Relaxed crystal structures

LiMnGaF6 (P42nm), relaxed in r2SCAN+U:
{"group": "P4_2nm", "cell": {"a": 4.703, "c": 9.233}, "sites": [["Li", "2a", 0, 0, 0], ["Mn", "2a", 0, 0, 0.3303], ["Ga", "2a", 0, 0, 0.6661], ["F", "4c", 0.186, 0.186, 0.822], ["F", "4c", 0.1944, 0.1944, 0.5153], ["F", "4c", 0.2146, 0.2146, 0.1619]]}

CsMnGaF6 (Imma), relaxed in r2SCAN+U:
{"group": "Imma", "cell": {"a": 7.427, "b": 7.469, "c": 10.437}, "sites": [["Cs", "4e", 0, 0.25, 0.6194], ["Mn", "4a", 0, 0, 0], ["Ga", "4c", 0.25, 0.25, 0.25], ["F", "4e", 0, 0.25, 0.9143], ["F", "4e", 0, 0.25, 0.2966], ["F", "16j", 0.2141, 0.0715, 0.1266]]}

ZnMnFeF6 (P42nm), relaxed in r2SCAN+U:
{"group": "P4_2nm", "cell": {"a": 4.766, "c": 9.75}, "sites": [["Zn", "2a", 0, 0, 0], ["Mn", "2a", 0, 0, 0.3342], ["Fe", "2a", 0, 0, 0.6666], ["F", "4c", 0.1914, 0.1914, 0.8376], ["F", "4c", 0.2028, 0.2028, 0.5013], ["F", "4c", 0.1993, 0.1993, 0.1612]]}
